Relaxed structures: P42/mnm MgF2(100) on Pbcn MgTe2O5(010)

6 cells of MgF2(100) on 2 of MgTe2O5(010), with [001] along [001]; the film is strained by +4.9% and −1.9% in the plane and −2.0% along its normal. The learned potential PET-MAD placed the film on the substrate, for up to three pairs of terminations. DFT then relaxed up to 6 Å on each side of the interface, with the rest of the substrate held and the rest of the film rigid, and the same atoms of each slab alone.

The interface (96 F, 64 Mg, 80 O and 32 Te atoms), relaxed in r2SCAN+rVV10:
272
Lattice="5.9394 0 0 0 14.4342 0 0 0 53.76" pbc="T T F"
O 0.073 1.145 7.279
O 1.482 3.613 7.33
O 2.891 6.09 7.283
O 0.073 8.362 7.279
O 1.482 10.83 7.33
O 2.891 13.307 7.283
Mg 4.453 0.008 7.635
Mg 4.453 7.225 7.635
Te 0.037 2.694 8.296
Te 2.926 4.534 8.29
Te 0.037 9.911 8.296
Te 2.926 11.751 8.29
O 3.909 1.411 8.903
O 4.997 5.818 8.899
O 3.909 8.628 8.903
O 4.997 13.036 8.899
O 1.053 2.221 9.829
O 1.913 4.995 9.829
O 1.053 9.438 9.829
O 1.913 12.212 9.829
Te 2.944 0.961 10.445
Te 0.027 6.255 10.442
Te 2.944 8.178 10.445
Te 0.027 13.472 10.442
O 4.457 0.005 11.371
O 3.236 2.546 11.383
Mg 1.484 3.606 11.437
O 5.671 4.669 11.379
O 4.457 7.222 11.371
O 3.236 9.764 11.383
Mg 1.484 10.823 11.437
O 5.671 11.886 11.379
O 1.485 0 12.723
Mg 4.455 3.609 12.67
O 1.485 7.217 12.723
Mg 4.455 10.826 12.67
O 0.295 2.534 12.77
O 2.674 4.683 12.77
O 0.295 9.751 12.77
O 2.674 11.9 12.77
Te 0.035 0.96 13.712
Te 2.935 6.257 13.712
Te 0.035 8.177 13.712
Te 2.935 13.474 13.712
O 4.059 2.232 14.238
O 4.85 4.985 14.238
O 4.059 9.449 14.238
O 4.85 12.202 14.238
O 1.09 1.376 15.2
O 1.88 5.841 15.2
O 1.09 8.594 15.2
O 1.88 13.058 15.2
Te 3.004 2.648 15.725
Te 5.905 4.569 15.725
Te 3.004 9.865 15.725
Te 5.905 11.786 15.725
O 3.265 1.075 16.667
O 4.455 3.609 16.714
O 5.644 6.142 16.667
O 3.265 8.292 16.667
O 4.455 10.826 16.714
O 5.644 13.359 16.667
Mg 1.485 0 16.767
Mg 1.485 7.217 16.767
Mg 4.455 0 17.963
O 1.485 3.609 18.016
Mg 4.455 7.217 17.963
O 1.485 10.826 18.016
O 0.295 1.075 18.063
O 2.674 6.142 18.063
O 0.295 8.292 18.063
O 2.674 13.359 18.063
Te 0.035 2.648 19.006
Te 2.935 4.569 19.006
Te 0.035 9.865 19.006
Te 2.935 11.786 19.006
O 4.059 1.376 19.531
O 4.85 5.841 19.531
O 4.059 8.594 19.531
O 4.85 13.058 19.531
O 1.09 2.232 20.493
O 1.88 4.985 20.493
O 1.09 9.449 20.493
O 1.88 12.202 20.493
Te 3.004 0.96 21.018
Te 5.905 6.257 21.018
Te 3.004 8.177 21.018
Te 5.905 13.474 21.018
O 4.455 0 22.008
O 3.265 2.534 21.961
O 5.644 4.683 21.961
O 4.455 7.217 22.008
O 3.265 9.751 21.961
O 5.644 11.9 21.961
Mg 1.485 3.609 22.061
Mg 1.485 10.826 22.061
Mg 4.452 10.762 23.238
O 1.639 0.043 23.299
O 0.283 2.513 23.281
Mg 4.461 3.558 23.308
O 1.614 7.288 23.343
O 0.276 9.726 23.337
O 2.682 4.646 23.439
O 2.687 11.881 23.382
Te 0.157 0.952 24.266
Te 2.965 6.265 24.313
Te 0.049 8.189 24.349
Te 3.115 13.47 24.263
O 4.838 12.008 24.818
O 4.094 2.103 24.872
O 4.06 9.285 24.92
O 4.922 4.804 25.018
O 1.215 1.548 25.697
O 1.853 5.981 25.803
O 2.104 13.182 25.804
O 1.005 8.72 25.854
Te 0.082 11.906 26.285
Te 3.188 2.634 26.425
Te 0.146 4.43 26.426
Te 3.143 10.097 26.368
O 5.645 13.613 26.855
Mg 1.435 0.154 27.115
Mg 1.551 7.378 27.284
O 4.729 10.774 27.328
O 3.264 1.05 27.436
O 4.812 3.238 27.4
O 5.754 5.886 27.527
O 2.998 8.765 27.613
F 0.527 1.402 28.428
F 2.953 6.4 28.451
F 0.489 12.012 28.759
F 3.121 12.158 28.826
F 0.613 7.591 29.025
Mg 4.539 1.817 29.105
F 2.861 2.947 29.064
Mg 4.835 6.448 29.295
Mg 4.744 11.331 29.456
Mg 1.717 1.667 29.931
Mg 1.823 11.281 29.884
Mg 1.851 6.376 30.009
F 3.313 0.639 30.344
F 0.283 5.369 30.416
F 0.284 10.21 30.453
F 3.345 10.222 30.476
F 3.443 5.478 30.622
F 0.284 0.678 30.708
F 4.824 3.071 30.861
F 4.735 7.861 30.899
F 4.799 12.687 30.982
F 1.792 12.727 31.124
F 1.737 3.064 31.22
F 1.88 7.87 31.165
Mg 0.265 4.034 31.944
Mg 3.326 3.992 31.88
Mg 0.305 8.819 31.853
Mg 3.343 8.86 31.935
Mg 3.327 13.685 31.859
Mg 0.301 13.673 31.97
F 1.853 0.198 32.815
F 1.8 5.049 32.752
F 1.803 9.832 32.768
F 4.813 9.775 32.82
F 4.744 0.143 32.867
F 4.765 4.939 32.861
F 0.303 2.586 33.311
F 3.313 2.573 33.269
F 0.31 7.374 33.25
F 3.315 7.403 33.303
F 0.32 12.2 33.298
F 3.305 12.184 33.257
Mg 1.811 1.633 34.184
Mg 4.78 1.633 34.184
Mg 1.811 6.445 34.184
Mg 4.78 6.445 34.184
Mg 1.811 11.256 34.184
Mg 4.78 11.256 34.184
F 0.326 0.688 35.081
F 3.295 0.688 35.081
F 0.326 5.499 35.081
F 3.295 5.499 35.081
F 0.326 10.311 35.081
F 3.295 10.311 35.081
F 1.81 3.094 35.534
F 4.78 3.094 35.534
F 1.81 7.905 35.534
F 4.78 7.905 35.534
F 1.81 12.716 35.534
F 4.78 12.716 35.534
Mg 0.325 4.039 36.43
Mg 3.295 4.039 36.43
Mg 0.325 8.851 36.43
Mg 3.295 8.851 36.43
Mg 0.325 13.662 36.43
Mg 3.295 13.662 36.43
F 1.811 0.172 37.329
F 4.78 0.172 37.329
F 1.811 4.984 37.329
F 4.78 4.984 37.329
F 1.811 9.795 37.329
F 4.78 9.795 37.329
F 0.326 2.576 37.778
F 3.295 2.576 37.778
F 0.326 7.388 37.778
F 3.295 7.388 37.778
F 0.326 12.199 37.778
F 3.295 12.199 37.778
Mg 1.811 1.633 38.679
Mg 4.78 1.633 38.679
Mg 1.811 6.445 38.679
Mg 4.78 6.445 38.679
Mg 1.811 11.256 38.679
Mg 4.78 11.256 38.679
F 0.326 0.688 39.575
F 3.295 0.688 39.575
F 0.326 5.499 39.575
F 3.295 5.499 39.575
F 0.326 10.311 39.575
F 3.295 10.311 39.575
F 1.81 3.094 40.029
F 4.78 3.094 40.029
F 1.81 7.905 40.029
F 4.78 7.905 40.029
F 1.81 12.716 40.029
F 4.78 12.716 40.029
Mg 0.325 4.039 40.925
Mg 3.295 4.039 40.925
Mg 0.325 8.851 40.925
Mg 3.295 8.851 40.925
Mg 0.325 13.662 40.925
Mg 3.295 13.662 40.925
F 1.81 0.16 41.843
F 4.78 0.16 41.843
F 1.81 4.971 41.843
F 4.78 4.971 41.843
F 1.81 9.783 41.843
F 4.78 9.783 41.843
F 0.325 2.57 42.279
F 3.295 2.57 42.279
F 0.325 7.382 42.279
F 3.295 7.382 42.279
F 0.325 12.193 42.279
F 3.295 12.193 42.279
Mg 1.81 1.634 43.189
Mg 4.78 1.634 43.189
Mg 1.81 6.446 43.189
Mg 4.78 6.446 43.189
Mg 1.81 11.257 43.189
Mg 4.78 11.257 43.189
F 0.325 0.687 44.099
F 3.295 0.687 44.099
F 0.325 5.498 44.099
F 3.295 5.498 44.099
F 0.325 10.31 44.099
F 3.295 10.31 44.099
F 1.811 3.016 44.606
F 4.78 3.016 44.606
F 1.811 7.827 44.606
F 4.78 7.827 44.606
F 1.811 12.638 44.606
F 4.78 12.638 44.606
Mg 0.325 4.099 45.467
Mg 3.295 4.099 45.467
Mg 0.325 8.91 45.467
Mg 3.295 8.91 45.467
Mg 0.325 13.722 45.467
Mg 3.295 13.722 45.467
F 1.81 4.659 46.486
F 4.78 4.659 46.486
F 1.81 9.471 46.486
F 4.78 9.471 46.486
F 1.81 14.282 46.486
F 4.78 14.282 46.486

The strained slab of P42/mnm MgF2(100) alone (96 F and 48 Mg atoms), relaxed in r2SCAN+rVV10:
144
Lattice="5.9394 0 0 0 14.4342 0 0 0 32" pbc="T T F"
F 0.326 2.272 7.093
F 3.296 2.271 7.093
F 0.327 7.086 7.095
F 3.296 7.085 7.094
F 0.326 11.895 7.094
F 3.296 11.894 7.093
Mg 1.811 1.695 8.091
Mg 4.781 1.695 8.091
Mg 1.811 6.507 8.091
Mg 4.781 6.507 8.091
Mg 1.811 11.317 8.091
Mg 4.781 11.317 8.091
F 0.326 5.421 8.949
F 3.296 5.421 8.95
F 0.327 0.609 8.95
F 3.296 0.609 8.95
F 0.327 10.232 8.95
F 3.296 10.232 8.951
F 1.811 3.088 9.466
F 4.781 3.088 9.466
F 1.811 7.899 9.468
F 4.781 7.9 9.468
F 1.811 12.711 9.467
F 4.781 12.711 9.467
Mg 0.326 4.04 10.362
Mg 3.296 4.04 10.362
Mg 0.326 8.851 10.363
Mg 3.296 8.852 10.363
Mg 0.326 13.663 10.363
Mg 3.296 13.663 10.363
F 1.811 0.167 11.275
F 4.781 0.167 11.275
F 1.811 4.978 11.274
F 4.781 4.979 11.274
F 1.811 9.79 11.275
F 4.781 9.79 11.275
F 0.326 2.569 11.716
F 3.296 2.57 11.716
F 0.326 7.381 11.717
F 3.296 7.381 11.717
F 0.326 12.192 11.716
F 3.296 12.192 11.716
Mg 1.811 1.635 12.631
Mg 4.781 1.635 12.631
Mg 1.811 6.447 12.631
Mg 4.781 6.447 12.631
Mg 1.811 11.258 12.631
Mg 4.781 11.258 12.631
F 0.326 0.69 13.528
F 3.296 0.69 13.528
F 0.326 5.501 13.528
F 3.296 5.501 13.528
F 0.326 10.312 13.528
F 3.296 10.312 13.528
F 1.811 3.095 13.981
F 4.781 3.095 13.981
F 1.811 7.907 13.981
F 4.781 7.907 13.981
F 1.811 12.718 13.981
F 4.781 12.718 13.981
Mg 0.326 4.041 14.877
Mg 3.295 4.041 14.877
Mg 0.326 8.852 14.877
Mg 3.295 8.852 14.877
Mg 0.326 13.664 14.877
Mg 3.295 13.664 14.877
F 1.811 0.174 15.776
F 4.781 0.174 15.776
F 1.811 4.986 15.776
F 4.781 4.986 15.776
F 1.811 9.797 15.776
F 4.781 9.797 15.776
F 0.326 2.578 16.225
F 3.296 2.578 16.225
F 0.326 7.389 16.225
F 3.296 7.389 16.225
F 0.326 12.201 16.225
F 3.296 12.201 16.225
Mg 1.811 1.635 17.126
Mg 4.781 1.635 17.126
Mg 1.811 6.447 17.126
Mg 4.781 6.447 17.126
Mg 1.811 11.258 17.126
Mg 4.781 11.258 17.126
F 0.326 0.69 18.023
F 3.296 0.69 18.023
F 0.326 5.501 18.023
F 3.296 5.501 18.023
F 0.326 10.312 18.023
F 3.296 10.312 18.023
F 1.811 3.095 18.476
F 4.781 3.095 18.476
F 1.811 7.907 18.476
F 4.781 7.907 18.476
F 1.811 12.718 18.476
F 4.781 12.718 18.476
Mg 0.326 4.041 19.372
Mg 3.295 4.041 19.372
Mg 0.326 8.852 19.372
Mg 3.295 8.852 19.372
Mg 0.326 13.664 19.372
Mg 3.295 13.664 19.372
F 1.811 0.162 20.29
F 4.781 0.162 20.29
F 1.811 4.973 20.29
F 4.781 4.973 20.29
F 1.811 9.784 20.29
F 4.781 9.784 20.29
F 0.326 2.572 20.726
F 3.295 2.572 20.726
F 0.326 7.383 20.726
F 3.295 7.383 20.726
F 0.326 12.195 20.726
F 3.295 12.195 20.726
Mg 1.81 1.636 21.637
Mg 4.78 1.636 21.637
Mg 1.81 6.447 21.637
Mg 4.78 6.447 21.637
Mg 1.81 11.259 21.637
Mg 4.78 11.259 21.637
F 0.325 0.689 22.547
F 3.295 0.689 22.547
F 0.325 5.5 22.547
F 3.295 5.5 22.547
F 0.325 10.312 22.547
F 3.295 10.312 22.547
F 1.811 3.017 23.053
F 4.781 3.017 23.053
F 1.811 7.829 23.053
F 4.781 7.829 23.053
F 1.811 12.64 23.053
F 4.781 12.64 23.053
Mg 0.326 4.101 23.914
Mg 3.295 4.101 23.914
Mg 0.326 8.912 23.914
Mg 3.295 8.912 23.914
Mg 0.326 13.723 23.914
Mg 3.295 13.723 23.914
F 1.811 4.661 24.933
F 4.78 4.661 24.933
F 1.811 9.472 24.933
F 4.78 9.472 24.933
F 1.811 14.284 24.933
F 4.78 14.284 24.933
